Relaxed structures from a DFT study of Pb on Si's site at the Lomer edge dislocation in Si (Fd-3m)

They can include metastable forms and reference structures, such as a clean host or a free molecule. Learned potentials proposed many of the starting structures, and made any amorphous part.

The defect in the dipole's cell (PbSi559), relaxed in r2SCAN:
560
Lattice="19.118 -19.3038 -1.9265 19.1181 19.3038 1.9234 0 0 15.3992" pbc="T T T"
Si 19.199 -17.249 -0.001
Si 21.215 -15.868 -0.001
Si 17.396 -15.834 0.001
Si 15.892 -11.678 -0.001
Si 19.626 -11.739 -0.002
Si 23.458 -11.746 0.005
Si 12.126 -11.551 -0.001
Si 25.435 -10.39 0.01
Si 10.194 -10.288 -0.001
Si 14.05 -10.29 -0.001
Si 17.781 -10.318 -0.001
Si 21.548 -10.348 -0.001
Si 8.273 -6.471 0
Si 12.114 -6.47 -0.001
Si 15.825 -6.308 -0.001
Si 19.528 -6.194 -0.002
Si 23.393 -6.167 -0.002
Si 27.348 -6.028 -0.006
Si 31.277 -6.028 -0.006
Si 10.194 -5.237 -0.001
Si 6.491 -5.022 0
Si 13.897 -5.022 -0.001
Si 17.576 -4.815 -0.002
Si 21.392 -4.806 -0.002
Si 25.284 -4.738 0
Si 33.341 -4.739 0
Si 29.312 -4.549 0.029
Si 9.003 -1.244 0
Si 11.384 -1.244 0
Si 5.412 -0.765 0.001
Si 14.975 -0.765 -0.001
Si 1.542 -0.709 0.001
Si 18.846 -0.709 -0.001
Si 22.717 -0.665 -0.001
Si 35.907 -0.664 -0.002
Si 26.634 -0.513 0.019
Si 31.991 -0.513 0.019
Si 18.85 -18.593 1.923
Si 17.583 -14.478 1.924
Si 21.391 -14.501 1.926
Si 19.533 -13.104 1.924
Si 23.39 -13.144 1.928
Si 15.826 -12.989 1.924
Si 10.194 -9.009 1.924
Si 14.05 -9.006 1.924
Si 17.782 -8.982 1.924
Si 21.55 -8.955 1.923
Si 25.447 -8.935 1.922
Si 29.312 -8.925 1.921
Si 8.262 -7.745 1.925
Si 12.126 -7.744 1.924
Si 15.893 -7.62 1.924
Si 19.626 -7.561 1.923
Si 23.468 -7.569 1.923
Si 27.375 -7.48 1.919
Si 10.194 -3.992 1.924
Si 6.583 -3.721 1.925
Si 13.804 -3.721 1.924
Si 17.387 -3.459 1.923
Si 21.214 -3.435 1.923
Si 25.16 -3.339 1.924
Si 33.465 -3.339 1.924
Si 29.312 -3.106 1.946
Si 8.505 -2.478 1.924
Si 11.882 -2.478 1.925
Si 4.987 -2.099 1.925
Si 15.4 -2.098 1.924
Si 19.196 -2.053 1.924
Si 23.053 -2.018 1.923
Si 35.571 -2.018 1.922
Si 27.051 -1.887 1.926
Si 31.574 -1.887 1.926
Si 7.939 1.894 1.925
Si 12.448 1.894 1.925
Si 3.938 2.02 1.925
Si 16.45 2.02 1.924
Si 20.307 2.055 1.924
Si 24.095 2.112 1.93
Si 34.53 2.113 1.929
Si 27.625 2.488 1.924
Si 31 2.487 1.925
Si 10.193 3.108 1.925
Si 6.043 3.341 1.925
Si 14.344 3.34 1.925
Si 18.291 3.435 1.925
Si 22.111 3.469 1.927
Si 25.7 3.728 1.924
Si 32.924 3.728 1.924
Si 29.313 4.003 1.926
Si 8.256 7.478 1.926
Si 12.132 7.478 1.926
Si 16.047 7.556 1.931
Si 19.881 7.563 1.924
Si 23.613 7.626 1.923
Si 27.38 7.752 1.923
Si 10.194 8.923 1.925
Si 14.071 8.913 1.937
Si 17.958 8.954 1.926
Si 21.725 8.986 1.924
Si 25.456 9.013 1.923
Si 23.681 12.995 1.923
Si 16.114 13.136 1.925
Si 19.978 13.109 1.924
Si 18.114 14.498 1.924
Si 21.929 14.488 1.924
Si 19.198 -17.251 3.848
Si 21.213 -15.872 3.848
Si 17.396 -15.835 3.846
Si 15.893 -11.677 3.849
Si 19.628 -11.738 3.849
Si 23.467 -11.735 3.848
Si 12.127 -11.551 3.849
Si 25.448 -10.369 3.848
Si 10.194 -10.288 3.849
Si 14.051 -10.289 3.849
Si 17.783 -10.317 3.849
Si 21.551 -10.346 3.848
Si 8.273 -6.471 3.849
Si 12.114 -6.47 3.849
Si 15.825 -6.308 3.849
Si 19.529 -6.194 3.848
Si 23.396 -6.166 3.848
Si 27.35 -6.033 3.847
Si 31.275 -6.034 3.847
Si 10.193 -5.237 3.849
Si 6.49 -5.022 3.849
Si 13.897 -5.022 3.849
Si 17.577 -4.815 3.848
Si 21.394 -4.806 3.848
Si 25.287 -4.738 3.847
Si 33.338 -4.739 3.848
Si 29.312 -4.569 3.849
Si 9.003 -1.245 3.849
Si 11.384 -1.245 3.849
Si 5.411 -0.766 3.85
Si 14.975 -0.765 3.849
Si 1.54 -0.71 3.85
Si 18.847 -0.71 3.849
Si 22.72 -0.665 3.848
Si 35.905 -0.664 3.847
Si 26.658 -0.536 3.848
Si 31.967 -0.536 3.847
Si 7.545 0.543 3.849
Si 12.841 0.544 3.849
Si 3.604 0.667 3.85
Si 16.783 0.667 3.849
Si 20.656 0.711 3.848
Si 24.524 0.773 3.848
Si 34.102 0.774 3.847
Si 30.504 1.25 3.848
Si 28.121 1.25 3.847
Si 21.924 4.824 3.849
Si 25.609 5.029 3.848
Si 33.016 5.03 3.847
Si 29.313 5.25 3.848
Si 19.973 6.199 3.85
Si 23.68 6.314 3.848
Si 27.39 6.479 3.848
Si 31.234 6.48 3.847
Si 17.956 10.347 3.85
Si 21.724 10.322 3.849
Si 25.456 10.296 3.848
Si 14.059 10.368 3.848
Si 16.038 11.733 3.85
Si 19.879 11.742 3.849
Si 23.613 11.683 3.848
Si 12.131 11.823 3.846
Si 22.118 15.844 3.849
Si 18.292 15.869 3.849
Si 20.309 17.251 3.849
Si 10.194 4.569 3.851
Si 6.169 4.738 3.85
Si 14.219 4.737 3.85
Si 18.115 4.803 3.852
Si 8.232 6.032 3.851
Si 12.155 6.032 3.851
Si 16.115 6.159 3.854
Si 18.851 -18.594 5.774
Si 17.579 -14.483 5.773
Si 21.391 -14.501 5.771
Si 19.53 -13.107 5.773
Si 23.39 -13.144 5.768
Si 15.826 -12.99 5.773
Si 10.194 -9.009 5.774
Si 14.05 -9.006 5.774
Si 17.782 -8.982 5.774
Si 21.55 -8.955 5.773
Si 25.447 -8.935 5.774
Si 29.312 -8.925 5.774
Si 8.262 -7.745 5.774
Si 12.125 -7.745 5.774
Si 15.893 -7.62 5.774
Si 19.626 -7.561 5.773
Si 23.468 -7.569 5.773
Si 27.375 -7.48 5.775
Si 10.193 -3.992 5.774
Si 6.583 -3.721 5.774
Si 13.804 -3.721 5.774
Si 17.387 -3.459 5.773
Si 21.214 -3.435 5.773
Si 25.16 -3.338 5.771
Si 33.465 -3.339 5.771
Si 29.313 -3.106 5.752
Si 8.505 -2.477 5.774
Si 11.882 -2.478 5.774
Si 4.987 -2.099 5.775
Si 15.4 -2.098 5.773
Si 19.196 -2.053 5.773
Si 23.053 -2.018 5.773
Si 35.571 -2.018 5.772
Si 27.051 -1.887 5.77
Si 31.574 -1.887 5.769
Si 7.939 1.893 5.774
Si 12.448 1.893 5.774
Si 3.938 2.02 5.775
Si 16.45 2.02 5.774
Si 20.309 2.053 5.773
Si 24.095 2.112 5.767
Si 34.53 2.113 5.765
Si 27.625 2.488 5.77
Si 31 2.487 5.771
Si 10.193 3.107 5.774
Si 6.044 3.34 5.774
Si 14.343 3.339 5.774
Si 18.293 3.432 5.774
Si 22.111 3.468 5.771
Si 25.7 3.727 5.772
Si 32.924 3.728 5.771
Si 29.313 4.002 5.77
Si 8.257 7.483 5.774
Si 12.131 7.482 5.774
Si 16.038 7.568 5.774
Si 19.879 7.565 5.775
Si 23.612 7.626 5.773
Si 27.38 7.753 5.773
Si 10.194 8.928 5.774
Si 14.057 8.934 5.774
Si 17.955 8.956 5.775
Si 21.723 8.986 5.773
Si 25.455 9.014 5.773
Si 23.681 12.995 5.773
Si 16.111 13.137 5.774
Si 19.976 13.109 5.774
Si 18.112 14.498 5.774
Si 21.928 14.488 5.774
Si 19.197 -17.25 7.698
Si 21.214 -15.869 7.697
Si 17.391 -15.839 7.698
Si 15.892 -11.679 7.698
Si 19.625 -11.741 7.697
Si 23.458 -11.746 7.691
Si 12.126 -11.553 7.698
Si 25.435 -10.389 7.686
Si 10.194 -10.289 7.699
Si 14.049 -10.291 7.698
Si 17.781 -10.319 7.698
Si 21.547 -10.348 7.696
Si 8.273 -6.471 7.699
Si 12.114 -6.47 7.699
Si 15.825 -6.308 7.699
Si 19.528 -6.194 7.698
Si 23.393 -6.167 7.697
Si 27.348 -6.028 7.701
Si 31.277 -6.028 7.701
Si 10.193 -5.237 7.699
Si 6.491 -5.022 7.699
Si 13.897 -5.022 7.699
Si 17.576 -4.814 7.698
Si 21.392 -4.806 7.698
Si 25.284 -4.738 7.695
Si 33.34 -4.739 7.695
Si 29.312 -4.55 7.668
Si 9.003 -1.245 7.699
Si 11.384 -1.245 7.699
Si 5.412 -0.766 7.699
Si 14.975 -0.765 7.698
Si 1.542 -0.709 7.699
Si 18.846 -0.709 7.698
Si 22.718 -0.665 7.697
Si 35.907 -0.664 7.696
Si 26.633 -0.513 7.677
Si 31.992 -0.513 7.676
Si 7.545 0.544 7.699
Si 12.841 0.544 7.699
Si 3.605 0.667 7.7
Si 16.783 0.667 7.698
Si 20.655 0.71 7.698
Si 24.512 0.784 7.688
Si 34.113 0.785 7.686
Si 28.12 1.252 7.693
Si 30.505 1.252 7.694
Si 10.194 4.569 7.698
Si 6.168 4.738 7.698
Si 14.219 4.737 7.698
Si 18.116 4.803 7.696
Si 21.928 4.82 7.699
Si 25.608 5.028 7.697
Si 33.016 5.028 7.696
Si 29.313 5.245 7.696
Si 8.232 6.032 7.697
Si 12.156 6.032 7.697
Si 16.115 6.159 7.695
Si 19.976 6.196 7.698
Si 23.68 6.313 7.697
Si 27.391 6.477 7.697
Si 31.234 6.478 7.696
Si 17.956 10.347 7.699
Si 21.724 10.321 7.698
Si 25.456 10.296 7.698
Si 14.059 10.368 7.7
Si 16.038 11.733 7.699
Si 19.879 11.742 7.699
Si 23.613 11.683 7.698
Si 12.131 11.823 7.701
Si 22.118 15.844 7.698
Si 18.292 15.869 7.699
Si 20.309 17.251 7.698
Si 29.312 -2.945 9.453
Si 18.847 -18.593 9.623
Si 17.579 -14.484 9.623
Si 21.391 -14.499 9.622
Si 19.53 -13.107 9.623
Si 23.392 -13.141 9.621
Si 15.825 -12.991 9.623
Si 10.194 -9.01 9.624
Si 14.048 -9.008 9.623
Si 17.779 -8.984 9.623
Si 21.544 -8.958 9.621
Si 25.427 -8.964 9.605
Si 29.312 -8.935 9.625
Si 8.262 -7.746 9.624
Si 12.125 -7.745 9.623
Si 15.891 -7.621 9.623
Si 19.621 -7.562 9.622
Si 23.461 -7.572 9.62
Si 27.343 -7.524 9.599
Si 10.194 -3.991 9.624
Si 6.584 -3.721 9.624
Si 13.804 -3.721 9.624
Si 17.386 -3.458 9.623
Si 21.213 -3.434 9.622
Si 25.166 -3.34 9.618
Si 33.459 -3.341 9.619
Si 8.505 -2.477 9.624
Si 11.882 -2.477 9.624
Si 4.987 -2.098 9.624
Si 15.4 -2.097 9.623
Si 19.196 -2.052 9.623
Si 23.056 -2.019 9.622
Si 35.567 -2.019 9.621
Si 31.587 -1.85 9.59
Si 27.038 -1.85 9.59
Si 7.939 1.894 9.624
Si 12.448 1.894 9.624
Si 3.937 2.02 9.624
Si 16.451 2.02 9.623
Si 20.309 2.054 9.623
Si 24.102 2.105 9.622
Si 34.523 2.106 9.621
Si 27.625 2.486 9.618
Si 31 2.485 9.619
Si 10.193 3.108 9.623
Si 6.043 3.341 9.623
Si 14.344 3.34 9.623
Si 18.292 3.435 9.623
Si 22.115 3.464 9.624
Si 25.701 3.727 9.621
Si 32.923 3.727 9.621
Si 29.313 4 9.62
Si 8.255 7.478 9.622
Si 12.132 7.478 9.622
Si 16.047 7.557 9.618
Si 19.882 7.562 9.623
Si 23.614 7.625 9.623
Si 27.381 7.75 9.622
Si 10.194 8.923 9.623
Si 14.071 8.914 9.612
Si 17.958 8.954 9.623
Si 21.725 8.985 9.623
Si 25.457 9.012 9.623
Si 23.682 12.995 9.623
Si 16.114 13.136 9.624
Si 19.977 13.109 9.624
Si 18.114 14.498 9.623
Si 21.929 14.488 9.623
Si 19.197 -17.25 11.548
Si 21.214 -15.869 11.548
Si 17.391 -15.839 11.548
Si 15.892 -11.679 11.548
Si 19.626 -11.74 11.548
Si 23.463 -11.74 11.547
Si 12.126 -11.553 11.548
Si 25.442 -10.379 11.547
Si 10.194 -10.289 11.549
Si 14.049 -10.291 11.548
Si 17.781 -10.319 11.548
Si 21.548 -10.347 11.547
Si 8.275 -6.472 11.549
Si 12.113 -6.471 11.549
Si 15.818 -6.309 11.548
Si 19.511 -6.196 11.548
Si 23.354 -6.169 11.547
Si 27.178 -6.164 11.547
Si 31.448 -6.166 11.547
Si 10.194 -5.237 11.549
Si 6.495 -5.022 11.549
Si 13.893 -5.021 11.549
Si 17.566 -4.814 11.548
Si 21.367 -4.806 11.548
Si 25.233 -4.746 11.547
Si 33.391 -4.747 11.547
Pb 29.313 -4.561 11.55
Si 9.003 -1.244 11.549
Si 11.384 -1.245 11.549
Si 5.411 -0.766 11.55
Si 14.976 -0.765 11.548
Si 1.539 -0.709 11.55
Si 18.849 -0.709 11.548
Si 22.724 -0.666 11.548
Si 35.901 -0.666 11.547
Si 26.666 -0.531 11.547
Si 31.959 -0.531 11.547
Si 7.545 0.544 11.549
Si 12.841 0.544 11.549
Si 3.603 0.667 11.55
Si 16.784 0.668 11.548
Si 20.658 0.711 11.548
Si 24.528 0.772 11.548
Si 34.097 0.773 11.546
Si 28.122 1.258 11.546
Si 30.502 1.257 11.547
Si 10.194 4.569 11.548
Si 6.168 4.738 11.548
Si 14.22 4.737 11.549
Si 18.114 4.805 11.548
Si 21.928 4.819 11.548
Si 25.609 5.026 11.547
Si 33.015 5.027 11.547
Si 29.313 5.243 11.547
Si 8.23 6.031 11.548
Si 12.157 6.031 11.548
Si 16.113 6.162 11.548
Si 19.976 6.196 11.548
Si 23.681 6.312 11.547
Si 27.391 6.476 11.547
Si 31.233 6.477 11.547
Si 14.079 10.339 11.531
Si 17.962 10.345 11.548
Si 21.727 10.32 11.547
Si 25.458 10.295 11.548
Si 16.045 11.731 11.547
Si 19.884 11.741 11.548
Si 23.615 11.682 11.548
Si 12.162 11.779 11.525
Si 22.119 15.844 11.548
Si 18.293 15.869 11.548
Si 20.31 17.252 11.547
Si 18.851 -18.593 13.473
Si 17.579 -14.483 13.473
Si 21.392 -14.499 13.473
Si 19.531 -13.106 13.473
Si 23.392 -13.141 13.473
Si 15.826 -12.99 13.474
Si 10.194 -9.009 13.474
Si 14.048 -9.007 13.473
Si 17.779 -8.983 13.473
Si 21.544 -8.957 13.473
Si 25.427 -8.965 13.491
Si 29.312 -8.934 13.469
Si 8.262 -7.745 13.474
Si 12.125 -7.745 13.474
Si 15.891 -7.621 13.473
Si 19.621 -7.562 13.473
Si 23.461 -7.572 13.474
Si 27.343 -7.524 13.495
Si 10.193 -3.991 13.474
Si 6.584 -3.721 13.474
Si 13.804 -3.721 13.474
Si 17.386 -3.458 13.473
Si 21.213 -3.434 13.473
Si 25.165 -3.34 13.476
Si 33.46 -3.341 13.476
Si 8.505 -2.477 13.474
Si 11.882 -2.477 13.474
Si 4.987 -2.098 13.475
Si 15.4 -2.097 13.473
Si 19.196 -2.052 13.474
Si 23.056 -2.019 13.473
Si 35.568 -2.019 13.472
Si 31.588 -1.85 13.504
Si 27.037 -1.85 13.504
Si 7.939 1.894 13.474
Si 12.448 1.894 13.474
Si 3.937 2.02 13.474
Si 16.451 2.02 13.473
Si 20.309 2.054 13.473
Si 24.102 2.105 13.474
Si 34.523 2.106 13.472
Si 27.624 2.486 13.474
Si 31 2.485 13.475
Si 10.193 3.108 13.474
Si 6.043 3.341 13.474
Si 14.344 3.34 13.474
Si 18.292 3.435 13.473
Si 22.115 3.464 13.473
Si 25.701 3.727 13.474
Si 32.923 3.727 13.473
Si 29.313 4 13.474
Si 8.254 7.477 13.474
Si 12.133 7.477 13.474
Si 16.042 7.563 13.474
Si 19.881 7.563 13.473
Si 23.614 7.625 13.472
Si 27.381 7.75 13.472
Si 10.194 8.917 13.474
Si 14.063 8.925 13.474
Si 17.957 8.955 13.474
Si 21.725 8.985 13.473
Si 25.457 9.012 13.473
Si 23.689 12.994 13.473
Si 16.153 13.134 13.474
Si 19.995 13.107 13.473
Si 18.139 14.497 13.473
Si 21.94 14.488 13.473
Si 29.313 -2.943 13.644
Si 7.546 0.544 15.399
Si 12.841 0.545 15.399
Si 3.605 0.667 15.4
Si 16.783 0.668 15.398
Si 20.654 0.711 15.398
Si 24.512 0.784 15.408
Si 34.113 0.785 15.407
Si 28.12 1.252 15.4
Si 30.504 1.252 15.401
Si 10.194 4.569 15.399
Si 6.168 4.738 15.399
Si 14.22 4.737 15.399
Si 18.114 4.805 15.399
Si 21.927 4.82 15.398
Si 25.608 5.028 15.398
Si 33.016 5.028 15.398
Si 29.313 5.245 15.399
Si 8.23 6.031 15.4
Si 12.157 6.031 15.4
Si 16.113 6.162 15.4
Si 19.976 6.197 15.398
Si 23.68 6.313 15.398
Si 27.391 6.477 15.398
Si 31.234 6.478 15.397
Si 14.079 10.339 15.418
Si 17.961 10.345 15.4
Si 21.727 10.32 15.398
Si 25.458 10.296 15.398
Si 16.045 11.731 15.401
Si 19.884 11.741 15.399
Si 23.615 11.683 15.398
Si 12.163 11.779 15.422
Si 22.119 15.844 15.399
Si 18.294 15.869 15.399
Si 20.31 17.252 15.399
